Relaxed structures from a DFT study of the aqueous equilibrium [La(NH3)(H2O)7]³⁺ + H2O ⇌ [La(NH3)(OH)(H2O)7]²⁺ + H⁺

They can include metastable forms and fragments. Learned potentials proposed many of the starting structures.

A dissolved species (19 H, 1 La, 1 N and 8 O atoms, charge +3, singlet), relaxed in B3LYP-D4 in a continuum of water:
29
pbc="F F F"
La 0.008 -0.005 -0.007
N 1.832 1.983 0.154
H 2.041 2.401 -0.756
H 2.724 1.651 0.53
H 1.53 2.749 0.762
O 2.164 -0.52 -1.476
O 0.8 -2.523 0.277
O -2.599 0.416 -0.431
O -0.754 -1.377 -2.147
O 1.432 -0.176 2.228
O -0.921 1.882 1.606
O -0.311 1.757 -1.975
O -1.448 -1.237 1.857
H 2.177 -1.404 -1.873
H 2.358 0.09 -2.205
H 0.316 -3.171 -0.26
H 0.795 -2.885 1.177
H -2.846 0.719 -1.319
H -3.195 -0.325 -0.239
H -1.651 -1.747 -2.123
H -0.184 -2.107 -2.437
H 2.385 -0.327 2.123
H 1.13 -0.881 2.822
H -0.465 1.968 2.458
H -1.861 1.791 1.827
H -1.011 1.542 -2.611
H -0.471 2.68 -1.724
H -2.274 -0.796 2.113
H -1.703 -2.149 1.646

A dissolved species (17 H, 1 La, 1 N and 7 O atoms, charge +3, singlet), relaxed in B3LYP-D4 in a continuum of water:
26
pbc="F F F"
La -0.039 0.05 -0.055
N 0.609 -2.025 -1.672
H 0.116 -2.889 -1.43
H 1.609 -2.246 -1.648
H 0.381 -1.828 -2.65
O -1.372 1.953 -1.301
O 2.244 -0.522 1.065
O 1.627 0.909 -1.895
O -1.363 0.66 2.124
O 0.877 2.397 0.776
O -2.375 -0.864 -0.872
O -0.471 -2.151 1.312
H 0.169 -2.877 1.235
H -2.66 -1.695 -0.46
H 2.258 -0.896 1.96
H -1.065 2.861 -1.15
H 1.945 1.817 -1.762
H -2.196 0.204 2.324
H 0.249 2.966 1.249
H -2.334 1.983 -1.183
H 2.417 0.39 -2.115
H -3.138 -0.269 -0.804
H 2.967 0.125 1.04
H -1.53 1.597 2.309
H 1.668 2.37 1.338
H -0.592 -2.02 2.266

A dissolved species (21 H, 1 La, 1 N and 9 O atoms, charge +3, singlet), relaxed in B3LYP-D4 in a continuum of water:
32
pbc="F F F"
La -0.083 0.072 -0.058
N 0.939 1.779 1.77
H 1.818 1.439 2.167
H 0.308 1.936 2.559
H 1.138 2.698 1.367
O 0.597 2.377 -1.303
O 2.576 0.546 -0.583
O 1.471 -1.426 1.532
O 1.416 -1.78 -1.506
O -0.668 0.089 -2.683
O -1.836 2.056 0.357
O -0.968 -2.5 0.353
O -1.254 -0.338 2.295
O -2.745 -0.374 -0.587
H 1.5 2.205 -1.618
H 0.086 2.621 -2.09
H 3.218 0.638 0.137
H 2.761 -0.317 -0.997
H 1.282 -1.322 2.478
H 2.416 -1.231 1.441
H 1.505 -2.648 -1.083
H 1.08 -1.963 -2.397
H -0.925 -0.766 -3.064
H 0.051 0.411 -3.25
H -2.694 1.602 0.391
H -1.809 2.634 1.134
H -0.207 -3.004 0.683
H -1.253 -2.97 -0.446
H -1.716 -1.192 2.255
H -1.938 0.311 2.523
H -3.086 -1.216 -0.247
H -2.979 -0.366 -1.528

A dissolved species (15 H, 1 La, 1 N and 6 O atoms, charge +3, singlet), relaxed in B3LYP-D4 in a continuum of water:
23
pbc="F F F"
La 0.01 0.069 -0.266
N 2.65 -0.11 -0.767
H 3.016 0.736 -1.213
H 3.194 -0.244 0.09
H 2.888 -0.89 -1.386
O -2.069 -0.016 1.302
O -1.026 -1.984 -1.475
O 0.45 2.631 -0.496
O 0.868 0.922 2.053
O -1.667 1.004 -2.033
O 0.73 -2.034 1.137
H -0.238 3.202 -0.874
H -1.789 -1.896 -2.068
H -2.424 0.443 -2.265
H -1.934 -0.152 2.254
H 0.419 1.678 2.464
H 0.029 -2.459 1.657
H 1.165 -2.757 0.657
H -2.038 1.888 -1.883
H 0.791 3.11 0.276
H -2.811 -0.593 1.059
H 0.955 0.258 2.755
H -1.171 -2.806 -0.978

A dissolved species (19 H, 1 La, 1 N and 8 O atoms, charge +3, singlet), relaxed in B3LYP-D4 in a continuum of water:
29
pbc="F F F"
La 0.055 -0.07 0.004
N -2.113 1.203 -1.036
H -2.924 1.219 -0.412
H -2.428 0.774 -1.909
H -1.899 2.18 -1.256
O 0.52 0.509 -2.577
O 1.236 2.281 -0.267
O 2.51 -0.726 -0.775
O 0.716 -2.534 0.802
O -0.954 1.673 1.739
O -1.98 -1.194 1.281
O -0.952 -1.909 -1.623
O 1.523 0.055 2.211
H -0.596 1.581 2.636
H 1.894 0.921 2.445
H 0.581 -2.717 1.746
H -1.957 -2.161 1.35
H 2.756 -0.27 -1.595
H -0.019 0.026 -3.223
H -1.677 -1.641 -2.209
H 1.267 2.843 0.523
H 0.429 1.444 -2.82
H -1.916 1.713 1.855
H 2.271 -0.561 2.253
H 3.237 -0.555 -0.156
H -1.253 -2.729 -1.201
H 1.648 -2.746 0.635
H -2.121 -0.876 2.187
H 2.145 2.268 -0.608

A dissolved species (17 H, 1 La, 1 N and 7 O atoms, charge +3, singlet), relaxed in B3LYP-D4 in a continuum of water:
26
pbc="F F F"
La -0.044 0.04 -0.036
N -0.406 -2.641 -0.057
H -0.28 -3.062 0.867
H 0.233 -3.131 -0.689
H -1.353 -2.887 -0.359
O -2.141 1.141 -1.156
O 1.008 -0.284 2.347
O -2.076 -0.57 1.522
O 1.559 1.862 -1.041
O 2.341 -1.035 -0.416
O -0.575 2.269 1.262
O -0.18 -0.656 -2.569
H 3.091 -0.432 -0.288
H 1.956 -0.117 2.469
H -0.712 3.064 0.723
H 1.221 2.768 -1.122
H -2.483 0.195 1.958
H -2.583 1.865 -0.685
H 0.574 -1.152 -2.926
H -2.085 1.43 -2.081
H 0.072 2.529 1.937
H 2.567 -1.832 0.089
H 0.572 0.123 3.113
H 1.994 1.671 -1.887
H -0.339 0.06 -3.204
H -1.932 -1.22 2.228

A dissolved species (15 H, 1 La, 1 N and 6 O atoms, charge +3, singlet), relaxed in B3LYP-D4 in a continuum of water:
23
pbc="F F F"
La -0.277 0.047 -0.07
N -0.021 -2.006 1.647
H 0.934 -2.373 1.677
H -0.627 -2.795 1.405
H -0.26 -1.742 2.607
O 2.052 0.28 1.106
O 1.008 1.783 -1.53
O -1.545 -0.337 -2.311
O -2.763 -0.241 0.62
O -0.448 2.199 1.372
O 1.276 -1.512 -1.493
H 2.096 0.217 2.074
H 0.323 2.784 1.44
H -2.118 -1.118 -2.375
H 1.264 2.636 -1.143
H 1.268 -1.388 -2.456
H -3.44 0.27 0.148
H -1.033 -0.324 -3.135
H 2.214 -1.549 -1.245
H -1.213 2.787 1.266
H 1.778 1.489 -2.043
H 2.541 1.088 0.881
H -3.009 -0.195 1.558

A dissolved species (19 H, 1 La, 1 N and 8 O atoms, charge +3, singlet), relaxed in B3LYP-D4 in a continuum of water:
29
pbc="F F F"
La -0.031 -0.049 -0.03
N -2.183 1.247 -1.059
H -2.997 1.244 -0.439
H -2.493 0.849 -1.948
H -1.966 2.23 -1.244
O 0.374 0.491 -2.624
O 1.176 2.293 -0.276
O 2.473 -0.621 -0.742
O 0.618 -2.568 0.611
O -1.01 1.765 1.669
O -1.909 -1.122 1.501
O -1.366 -1.792 -1.497
O 1.388 -0.007 2.217
H -0.557 1.72 2.526
H 1.987 0.747 2.339
H 0.381 -2.853 1.508
H -2.088 -2.066 1.365
H 2.854 -0.054 -1.431
H 0.828 1.34 -2.745
H -1.45 -1.599 -2.445
H 1.004 2.908 0.454
H 0.933 -0.158 -3.08
H -1.953 1.68 1.882
H 1.94 -0.794 2.354
H 3.121 -0.613 -0.02
H -0.97 -2.676 -1.448
H 1.557 -2.791 0.513
H -1.801 -1.018 2.459
H 2.142 2.269 -0.369

A dissolved species with 12 outer waters (43 H, 1 La, 1 N and 20 O atoms, charge +3, singlet), relaxed in B3LYP-D4 in a continuum of water:
65
pbc="F F F"
La 0.112 0.429 -0.076
N 2.127 2.244 -0.04
H 3.044 1.797 -0.011
H 2.077 2.864 0.771
H 2.119 2.847 -0.865
O 2.308 -0.402 -1.411
O 0.146 -2.203 0.394
O -2.468 0.911 -0.35
O -0.553 -0.838 -2.279
O 1.691 0.07 2.024
O -0.656 2.831 1.006
O -0.15 2.133 -2.137
O -1.397 0.045 2.23
H 2.127 -1.324 -1.704
H 2.299 0.154 -2.234
H -0.756 -2.6 0.467
H 0.569 -2.397 1.262
H -2.652 1.282 -1.239
H -3.027 0.099 -0.296
H -1.483 -1.007 -2.558
H -0.063 -1.67 -2.411
H 2.675 0.222 2.017
H 1.549 -0.802 2.457
H -0.351 2.742 1.939
H -1.622 2.736 1.04
H -1.022 1.998 -2.572
H -0.126 3.079 -1.849
H -0.991 0.703 2.839
H -2.264 0.416 1.998
O -1.648 -2.388 3.412
H -2.173 -2.393 4.226
H -1.637 -1.45 3.092
O 4.892 -0.147 -0.552
H 5.352 -0.992 -0.67
H 3.972 -0.299 -0.885
O 1.324 -2.917 -1.927
H 1.708 -3.795 -2.072
H 0.951 -2.907 -1.012
O -2.71 1.596 -3.044
H -3.372 2.175 -3.45
H -2.995 0.669 -3.22
O -2.358 -3.226 0.914
H -2.241 -3.075 1.884
H -2.524 -4.175 0.805
O -3.925 -1.42 -0.362
H -3.43 -2.125 0.129
H -4.836 -1.447 -0.032
O 2.11 1.357 -3.462
H 1.902 0.989 -4.333
H 1.251 1.694 -3.107
O -3.197 -1.099 -2.97
H -3.593 -1.316 -2.09
H -3.529 -1.76 -3.596
O 0.252 1.914 3.405
H 0.948 1.305 3.054
H 0.526 2.185 4.293
O 1.059 -2.443 2.982
H 0.152 -2.551 3.353
H 1.61 -3.137 3.373
O 4.335 0.555 2.005
H 4.63 0.267 1.102
H 4.826 -0.002 2.627
O 0.024 4.604 -0.981
H -0.681 5.247 -1.153
H -0.235 4.149 -0.147

A dissolved species with 12 outer waters (43 H, 1 La, 1 N and 20 O atoms, charge +3, singlet), relaxed in B3LYP-D4 in a continuum of water:
65
pbc="F F F"
La 0.432 0.444 -0.116
N 2.447 2.289 -0.12
H 2.893 2.37 -1.036
H 3.186 2.039 0.539
H 2.133 3.227 0.134
O 2.746 -0.464 -1.165
O 0.486 -2.171 0.473
O -2.158 0.804 -0.662
O -0.025 -0.939 -2.312
O 1.968 0.166 2.074
O -0.26 2.753 1.084
O 0.288 2.04 -2.255
O -1.037 -0.048 2.067
H 2.613 -1.395 -1.453
H 2.853 0.071 -1.992
H -0.409 -2.588 0.51
H 0.833 -2.283 1.388
H -2.27 1.114 -1.588
H -2.657 -0.05 -0.612
H -0.923 -1.167 -2.648
H 0.502 -1.758 -2.357
H 2.907 0.001 1.804
H 1.689 -0.628 2.581
H 0.316 2.831 1.888
H -1.184 2.69 1.412
H -0.523 1.831 -2.768
H 0.185 2.977 -1.949
H -1.794 0.57 2.126
H -1.422 -0.937 2.086
O -2.165 1.321 -3.381
H -2.815 1.859 -3.857
H -2.409 0.38 -3.534
O -3.47 -1.592 -0.602
H -3.004 -2.236 -0.011
H -4.402 -1.605 -0.339
O -1.985 -3.29 0.915
H -1.94 -3.232 1.899
H -2.1 -4.231 0.711
O 1.413 2.594 3.216
H 2.194 3.166 3.179
H 1.719 1.712 2.889
O -2.588 -1.389 -3.183
H -3.029 -1.583 -2.321
H -2.816 -2.114 -3.784
O 0.049 4.462 -1.037
H -0.763 4.963 -1.206
H -0.114 3.973 -0.194
O 4.411 -0.361 0.992
H 5.039 0.375 0.95
H 3.953 -0.368 0.116
O 1.846 -2.998 -1.699
H 1.404 -2.945 -0.817
H 2.263 -3.87 -1.759
O -1.539 -2.956 3.638
H -1.665 -3.758 4.17
H -2.074 -2.277 4.081
O -2.851 2.028 1.639
H -3.712 2.432 1.821
H -2.867 1.703 0.707
O 2.72 1.243 -3.293
H 2.62 0.842 -4.169
H 1.823 1.576 -3.052
O 1.113 -2.243 3.159
H 0.206 -2.494 3.452
H 1.717 -2.877 3.574

A dissolved species with 12 outer waters (41 H, 1 La, 1 N and 19 O atoms, charge +3, singlet), relaxed in B3LYP-D4 in a continuum of water:
62
pbc="F F F"
La 0.321 -0.63 -0.9
N 1.228 -3.032 -1.793
H 0.506 -3.756 -1.779
H 2 -3.375 -1.218
H 1.581 -2.986 -2.751
O -0.811 1.09 -2.474
O 2.474 -1.308 0.536
O 2.135 -0.233 -2.741
O -0.967 0.662 1.016
O 1.579 1.656 -0.271
O -1.729 -1.782 -2.036
O -0.657 -2.43 0.795
H -0.055 -2.522 1.574
H -1.769 -2.731 -1.779
H 2.184 -1.91 1.256
H -0.454 2.009 -2.458
H 2.338 0.707 -2.867
H -1.8 0.181 1.234
H 0.899 2.304 -0.025
H -1.767 1.219 -2.285
H 2.981 -0.654 -2.438
H -2.595 -1.407 -1.747
H 2.805 -0.516 1.02
H -1.21 1.577 0.74
H 2.12 1.529 0.55
H -1.502 -2.058 1.137
O -4.048 -0.695 -1.029
H -3.929 0.27 -1.218
H -4.93 -0.934 -1.352
O 1.196 -2.356 2.767
H 1.314 -2.935 3.535
H 1.008 -1.446 3.113
O -3.362 1.851 -1.576
H -3.907 2.454 -2.103
H -2.876 2.414 -0.926
O 0.661 0.268 3.233
H 0.035 0.475 2.499
H 0.264 0.636 4.058
O 4.198 -1.589 -1.612
H 5.026 -1.117 -1.437
H 3.713 -1.591 -0.755
O 2.681 3.395 -2.103
H 2.473 2.665 -1.474
H 3.059 2.964 -2.886
O 2.914 0.983 1.963
H 2.175 0.824 2.607
H 3.633 1.424 2.439
O -1.559 3.17 0.02
H -1.723 3.936 0.589
H -0.978 3.488 -0.713
O -2.992 -1.106 1.422
H -3.614 -1.177 2.161
H -3.532 -1.013 0.597
O -0.373 1.248 5.591
H -0.582 2.196 5.568
H -1.207 0.823 5.845
O -1.553 -4.343 -0.948
H -1.237 -3.824 -0.171
H -2.365 -4.782 -0.656
O -0.03 3.721 -2.213
H -0.347 4.36 -2.869
H 0.959 3.739 -2.261

A dissolved species with 12 outer waters (41 H, 1 La, 1 N and 19 O atoms, charge +3, singlet), relaxed in B3LYP-D4 in a continuum of water:
62
pbc="F F F"
La -0.227 -0.137 -0.547
N 0.844 -2.335 -1.698
H 1.785 -2.552 -1.362
H 0.909 -2.261 -2.715
H 0.267 -3.156 -1.504
O -1.654 1.365 -2.154
O 2.092 -0.03 0.721
O 1.443 0.635 -2.347
O -2.077 0.339 1.277
O 0.06 2.361 0.371
O -2.085 -1.534 -1.807
O -0.338 -2.24 1.079
H 0.519 -2.731 1.175
H -2.37 -2.272 -1.223
H 2.051 -0.286 1.676
H -1.448 2.324 -2.141
H 1.756 1.569 -2.343
H -2.953 -0.102 1.146
H -0.539 2.648 1.095
H -2.614 1.252 -1.996
H 2.236 0.084 -2.564
H -2.881 -0.966 -1.9
H 2.453 0.886 0.68
H -2.246 1.276 1.517
H 0.985 2.577 0.626
H -0.528 -1.9 1.983
O -4.19 0.32 -1.63
H -4.425 -0.11 -0.776
H -4.988 0.287 -2.179
O -4.33 -1.08 0.745
H -3.895 -1.959 0.633
H -5.036 -1.2 1.398
O 2.225 3.279 -2.188
H 2.736 3.715 -2.887
H 1.327 3.687 -2.198
O 1.878 -1.016 3.251
H 2.367 -0.657 4.007
H 0.922 -0.914 3.466
O 3.725 -1.939 -0.303
H 3.226 -1.17 0.077
H 4.616 -1.886 0.075
O 2.103 -3.325 1.614
H 2.178 -2.639 2.31
H 2.711 -3.01 0.911
O -0.439 3.85 -1.833
H -0.299 3.446 -0.939
H -0.838 4.719 -1.677
O 2.786 2.611 0.414
H 2.763 2.941 -0.516
H 3.41 3.173 0.896
O -2.725 -3.252 0.25
H -2.861 -4.209 0.309
H -1.832 -3.063 0.631
O -2.01 2.973 2.076
H -2.583 3.689 1.758
H -1.944 3.101 3.035
O 3.581 -0.981 -2.894
H 4.39 -0.502 -3.13
H 3.755 -1.363 -2.001
O -0.864 -0.842 3.414
H -1.391 -0.318 2.761
H -1.49 -1.171 4.076

A dissolved species with 12 outer waters (45 H, 1 La, 1 N and 21 O atoms, charge +3, singlet), relaxed in B3LYP-D4 in a continuum of water:
68
pbc="F F F"
La -0.489 1.007 0.486
N 1.107 2.496 2.118
H 2.102 2.408 1.893
H 1.001 2.205 3.092
H 0.881 3.492 2.089
O -0.009 3.414 -0.619
O 1.905 0.775 -0.578
O 1.013 -0.58 2.115
O 2.432 -1.724 -1.45
O -0.809 1.13 -2.128
O -1.896 2.942 1.688
O -0.91 -1.545 -0.205
O -1.566 0.076 2.764
O -3.034 0.815 -0.167
H 0.877 3.802 -0.541
H -0.118 3.215 -1.564
H 2.657 1.02 0.02
H 2.1 -0.149 -0.894
H 0.449 -0.545 2.905
H 1.943 -0.443 2.424
H 2.025 -2.307 -0.782
H 1.903 -1.841 -2.273
H -1.647 0.75 -2.473
H -0.159 1.043 -2.862
H -2.244 3.585 1.052
H -2.678 2.604 2.182
H -0.153 -2.123 0.03
H -1.165 -1.814 -1.122
H -1.978 -0.795 2.564
H -2.309 0.636 3.078
H -3.7 0.429 0.445
H -3.22 0.422 -1.046
O -2.74 -2.201 1.725
H -2.664 -3.125 2.004
H -2.13 -2.086 0.953
O -3.823 1.644 3.145
H -4.367 0.961 2.687
H -4.289 1.877 3.962
O 4.047 -2.893 1.535
H 3.129 -3.009 1.2
H 4.597 -2.818 0.74
O -1.508 -2.328 -2.751
H -0.643 -2.194 -3.219
H -1.752 -3.256 -2.884
O 0.937 -1.791 -3.789
H 1.286 -2.295 -4.539
H 0.994 -0.836 -4.048
O -4.781 -0.398 1.613
H -5.65 -0.714 1.323
H -4.199 -1.191 1.69
O 0.987 0.883 -4.209
H 1.707 1.436 -3.804
H 0.751 1.307 -5.048
O 3.65 -0.51 2.772
H 3.95 -0.527 3.693
H 3.894 -1.389 2.377
O 1.303 -2.943 0.863
H 0.932 -3.722 1.303
H 1.163 -2.175 1.475
O 2.775 2.244 -2.729
H 2.447 1.784 -1.917
H 2.522 3.173 -2.615
O 3.934 1.558 1.048
H 3.979 0.827 1.712
H 4.805 1.583 0.626
O -3.151 -0.187 -2.744
H -3.718 -0.046 -3.516
H -2.682 -1.046 -2.88

A dissolved species with 12 outer waters (45 H, 1 La, 1 N and 21 O atoms, charge +3, singlet), relaxed in B3LYP-D4 in a continuum of water:
68
pbc="F F F"
La 0.007 0.94 0.076
N 1.112 2.556 1.95
H 1.041 2.19 2.901
H 0.684 3.484 1.955
H 2.109 2.697 1.768
O 0.831 3.281 -0.976
O 2.378 0.801 -1.05
O 1.738 -0.421 1.638
O 2.47 -1.603 -2.352
O -0.125 0.928 -2.598
O -1.717 2.91 0.549
O -0.355 -1.7 -0.242
O -1.177 0.35 2.388
O -2.497 0.306 -0.871
H 1.68 3.007 -1.359
H 0.287 3.565 -1.746
H 3.124 0.76 -0.412
H 2.44 -0.037 -1.577
H 1.516 -0.381 2.599
H 2.65 -0.059 1.555
H 2.346 -2.136 -1.542
H 1.628 -1.679 -2.851
H -0.052 0.065 -3.071
H -0.958 1.317 -2.903
H -2.229 3.014 -0.284
H -2.384 2.643 1.218
H 0.476 -2.223 -0.226
H -0.874 -1.978 -1.03
H -1.545 -0.563 2.308
H -1.959 0.925 2.555
H -3.177 0.106 -0.185
H -2.785 1.135 -1.314
O 0.83 -0.028 4.192
H 0.649 -0.788 4.765
H -0.014 0.147 3.712
O 4.263 0.368 0.917
H 4.664 -0.495 0.64
H 4.974 0.905 1.296
O -2.958 2.819 -1.937
H -3.802 3.236 -2.165
H -2.265 3.281 -2.467
O -0.801 4.036 -3.114
H -0.499 3.671 -3.962
H -0.882 4.992 -3.265
O -2.128 -2.134 1.784
H -1.991 -2.933 2.314
H -1.464 -2.156 1.051
O 2.036 -5.143 1.508
H 2.879 -5.619 1.439
H 1.881 -5.065 2.463
O 0.064 -1.551 -3.769
H -0.792 -1.856 -3.386
H -0.013 -1.647 -4.73
O 4.938 -2.133 0.086
H 3.999 -2.431 0.061
H 5.23 -2.152 -0.839
O -2.162 -1.968 -2.296
H -2.905 -2.586 -2.226
H -2.449 -1.118 -1.875
O -3.482 1.824 2.403
H -3.963 1.047 2.031
H -3.994 2.138 3.163
O -4.221 -0.479 1.137
H -3.625 -1.208 1.43
H -5.074 -0.889 0.927
O 2.195 -2.719 0.231
H 2.064 -1.993 0.888
H 2.134 -3.573 0.723

A dissolved species (18 H, 1 La, 1 N and 8 O atoms, charge +2, singlet), relaxed in B3LYP-D4 in a continuum of water:
28
pbc="F F F"
La 0.043 -0.01 0.034
N -1.687 -1.465 1.528
H -2.653 -1.372 1.205
H -1.475 -2.466 1.518
H -1.683 -1.178 2.51
O 0.079 1.029 -2.616
O -1.102 -1.892 -1.448
O 0.279 0.949 2.516
O -2.425 0.943 -0.296
O 0.081 2.646 -0.083
O 2.736 0.774 0.353
O 1.781 -0.661 -1.598
O 1.349 -1.905 1.357
H 0.799 0.338 -2.573
H -0.609 0.654 -3.186
H -2.071 -1.936 -1.483
H -0.814 -1.892 -2.374
H -0.316 1.689 2.72
H 1.169 1.283 2.709
H -3.095 0.325 -0.626
H -2.473 1.71 -0.889
H 0.198 2.851 -1.026
H 0.831 3.068 0.364
H 2.719 0.237 -0.487
H 2.918 1.685 0.079
H 1.949 -1.589 -1.812
H 1.16 -2.006 2.304
H 2.312 -1.807 1.301

A dissolved species (16 H, 1 La, 1 N and 7 O atoms, charge +2, singlet), relaxed in B3LYP-D4 in a continuum of water:
25
pbc="F F F"
La 0.105 0.061 0.193
N 1.249 -0.443 -2.238
H 1.981 0.231 -2.475
H 1.679 -1.37 -2.291
H 0.562 -0.4 -2.995
O -0.483 -2.508 -0.31
O 0.449 2.46 -1.203
O 0.926 -1.319 2.287
O -1.953 0.113 -1.472
O -2.09 -0.545 1.567
O -0.495 2.156 1.188
O 2.686 0.56 0.546
H -1.269 -2.651 -0.861
H -0.62 -3.064 0.473
H -0.194 2.566 -1.92
H -0.032 2.711 -0.367
H 0.286 -1.409 3.011
H 1.754 -1.042 2.712
H -1.949 0.835 -2.12
H -2.809 0.185 -1.019
H -2.216 -1.473 1.819
H -2.237 -0.037 2.381
H -1.341 2.352 1.613
H 3.051 1.291 0.022
H 2.959 0.741 1.459

A dissolved species (14 H, 1 La, 1 N and 6 O atoms, charge +2, singlet), relaxed in B3LYP-D4 in a continuum of water:
22
pbc="F F F"
La -0.548 -0.024 0.092
N -0.068 2.643 -0.104
H -0.286 3.14 0.764
H 0.916 2.841 -0.309
H -0.613 3.096 -0.842
O 0.655 0.831 2.3
O 2.065 -0.345 -0.446
O -0.319 0.623 -2.447
O 0.039 -2.118 1.603
O -1.309 -2.098 -1.369
O -2.665 0.345 0.868
H 1.505 1.284 2.183
H 0.825 0.145 2.965
H 2.315 -0.627 -1.34
H 2.614 -0.876 0.151
H -0.354 -0.113 -3.078
H 0.406 1.191 -2.753
H -0.02 -2.979 1.16
H 0.896 -2.124 2.058
H -1.922 -2.73 -0.96
H -0.616 -2.643 -1.774
H -3.516 0.539 1.276

A dissolved species (12 H, 1 La, 1 N and 5 O atoms, charge +2, singlet), relaxed in B3LYP-D4 in a continuum of water:
19
pbc="F F F"
La -0.186 0.158 0.687
N 0.065 1.21 -1.777
H 0.248 2.217 -1.757
H 0.827 0.787 -2.314
H -0.787 1.083 -2.332
O -0.263 -2.071 -0.769
O 2.38 0.736 0.563
O -2.664 -0.216 -0.043
O 0.834 -1.688 2.268
O -0.904 2.027 1.775
H 0.584 -2.434 -1.075
H -0.852 -2.117 -1.538
H 2.951 0.103 0.098
H 2.625 1.606 0.209
H -3.276 0.536 -0.083
H -2.862 -0.756 -0.824
H 1.531 -1.416 2.887
H 1.178 -2.485 1.833
H -1.43 2.718 2.192

A dissolved species (18 H, 1 La, 1 N and 8 O atoms, charge +2, singlet), relaxed in B3LYP-D4 in a continuum of water:
28
pbc="F F F"
La -0.034 -0.051 -0.031
N -1.921 1.287 1.385
H -1.497 1.919 2.07
H -2.527 0.654 1.912
H -2.535 1.862 0.802
O 0.437 2.689 -0.419
O 1.669 -2.062 0.337
O 1.711 1.191 1.273
O 0.341 -0.508 2.69
O -1.801 -1.848 0.8
O -0.402 -1.896 -1.92
O 1.772 0.362 -1.931
O -1.68 0.882 -1.887
H 1.074 2.415 0.303
H -0.182 3.309 -0.006
H 2.312 -1.931 1.052
H 2.198 -2.313 -0.436
H 2.641 1.007 1.077
H 0.791 -1.351 2.853
H 1.063 0.14 2.447
H -1.766 -2.073 1.743
H -1.792 -2.699 0.334
H -0.223 -1.621 -2.832
H 0.096 -2.721 -1.804
H 1.892 1.304 -2.129
H 1.595 -0.057 -2.788
H -1.453 1.77 -2.208
H -1.782 0.342 -2.686

A dissolved species (16 H, 1 La, 1 N and 7 O atoms, charge +2, singlet), relaxed in B3LYP-D4 in a continuum of water:
25
pbc="F F F"
La -0.037 -0.079 0.105
N -0.356 1.149 2.509
H -0.986 0.641 3.136
H -0.757 2.084 2.394
H 0.523 1.272 3.019
O 2.373 -0.9 -0.715
O -0.305 -2.547 -0.838
O -2.406 -0.391 0.182
O 0.916 -1.712 1.954
O 0.006 0.311 -2.535
O -1.768 2.064 -0.421
O 1.461 2.092 -0.06
H 2.482 -1.02 -1.671
H 2.704 -1.722 -0.319
H 0.301 -2.815 -1.547
H -1.19 -2.795 -1.151
H -2.903 -1.096 -0.254
H 0.745 -1.566 2.898
H 0.714 -2.649 1.801
H 0.081 1.238 -2.813
H -0.769 -0.03 -3.01
H -2.358 1.266 -0.338
H -1.761 2.284 -1.365
H 1.033 2.911 -0.355
H 2.259 2.01 -0.606

A dissolved species (14 H, 1 La, 1 N and 6 O atoms, charge +2, singlet), relaxed in B3LYP-D4 in a continuum of water:
22
pbc="F F F"
La 0.381 -0.187 -0.007
N 1.7 1.953 -1.058
H 2.06 1.772 -1.999
H 2.506 2.222 -0.487
H 1.107 2.784 -1.129
O 0.73 1.591 1.912
O -0.402 0.137 -2.5
O -0.025 -1.385 2.327
O -1.112 -2.27 -0.71
O 2.189 -1.553 -0.301
O -2.13 0.672 0.293
H 0.459 2.511 1.764
H 0.368 1.354 2.78
H -1.147 -0.418 -2.78
H -0.598 1.023 -2.843
H -0.002 -2.355 2.298
H -0.851 -1.167 2.789
H -1.998 -2.299 -0.314
H -0.726 -3.141 -0.526
H 2.843 -2.254 -0.396
H -2.824 0.327 -0.29
H -2.527 0.684 1.179

A dissolved species (18 H, 1 La, 1 N and 8 O atoms, charge +2, singlet), relaxed in B3LYP-D4 in a continuum of water:
28
pbc="F F F"
La 0.036 0.017 0.031
N -1.646 -2.023 -0.598
H -2.411 -2.142 0.071
H -2.08 -1.866 -1.511
H -1.165 -2.924 -0.657
O 1.582 0.325 2.22
O 2.487 0.745 -0.669
O 0.046 2.605 0.661
O 1.278 -2.254 0.603
O -2.539 0.994 -0.387
O -0.602 1.049 -2.139
O -1.35 -0.362 2.266
O 0.739 -1.174 -2.404
H 2.362 0.895 2.139
H 1.116 0.644 3.009
H 2.587 1.023 -1.593
H 2.874 1.464 -0.145
H -0.69 3.124 0.298
H 0.05 2.804 1.61
H 1.534 -2.815 -0.146
H 2.09 -2.134 1.122
H -2.695 1.832 0.073
H -2.037 1.232 -1.218
H -0.182 1.89 -2.369
H -1.052 -1.086 2.839
H -2.302 -0.508 2.147
H 1.678 -1.041 -2.604
H 0.29 -0.316 -2.649

A dissolved species with 12 outer waters (40 H, 1 La, 1 N and 19 O atoms, charge +2, singlet), relaxed in B3LYP-D4 in a continuum of water:
61
pbc="F F F"
La -0.328 0.194 0.193
N 0.36 0.036 -2.44
H 0.739 0.912 -2.807
H 1.074 -0.678 -2.593
H -0.442 -0.211 -3.028
O -0.661 -2.334 -0.602
O -0.465 2.679 -0.72
O 1.331 -1.189 1.633
O -2.603 0.645 -1.058
O -2.142 -1.025 1.808
O -0.063 1.559 2.251
O 2.2 0.918 -0.22
H -1.515 -2.475 -1.082
H -0.738 -2.882 0.211
H 0.401 3.001 -1.08
H -1.107 2.777 -1.438
H 1.117 -1.765 2.398
H 2.068 -1.586 1.119
H -2.579 0.344 -1.996
H -3.337 0.13 -0.656
H -1.883 -1.975 1.84
H -1.94 -0.681 2.711
H -0.575 2.381 2.242
H 2.239 1.7 -0.82
H 2.477 1.277 0.657
O 2.956 4.374 -3.857
H 2.24 4.58 -4.479
H 3.531 3.762 -4.343
O 3.012 4.471 0.832
H 2.481 5.2 1.185
H 2.805 3.695 1.412
O -4.309 -1.135 0.203
H -3.68 -1.108 0.965
H -5.204 -1.075 0.569
O 2.044 3.335 -1.467
H 2.43 3.87 -0.731
H 2.374 3.709 -2.317
O 3.276 -1.678 -0.288
H 2.738 -2.201 -0.928
H 3.014 -0.745 -0.44
O -2.515 -0.588 -3.537
H -3.211 -0.392 -4.183
H -2.81 -1.405 -3.07
O -3.121 -2.612 -1.782
H -3.481 -3.498 -1.941
H -3.687 -2.203 -1.084
O -0.974 -0.042 4.064
H -0.589 0.659 3.425
H -1.327 0.43 4.832
O -1.09 -3.585 1.84
H -0.567 -3.376 2.649
H -1.624 -4.366 2.045
O 2.444 2.174 2.194
H 2.889 1.884 3.003
H 1.45 1.952 2.302
O 0.314 -2.428 3.869
H 0.814 -2.713 4.647
H -0.138 -1.58 4.111
O 1.601 -3.211 -1.889
H 0.742 -2.913 -1.501
H 1.545 -2.991 -2.831
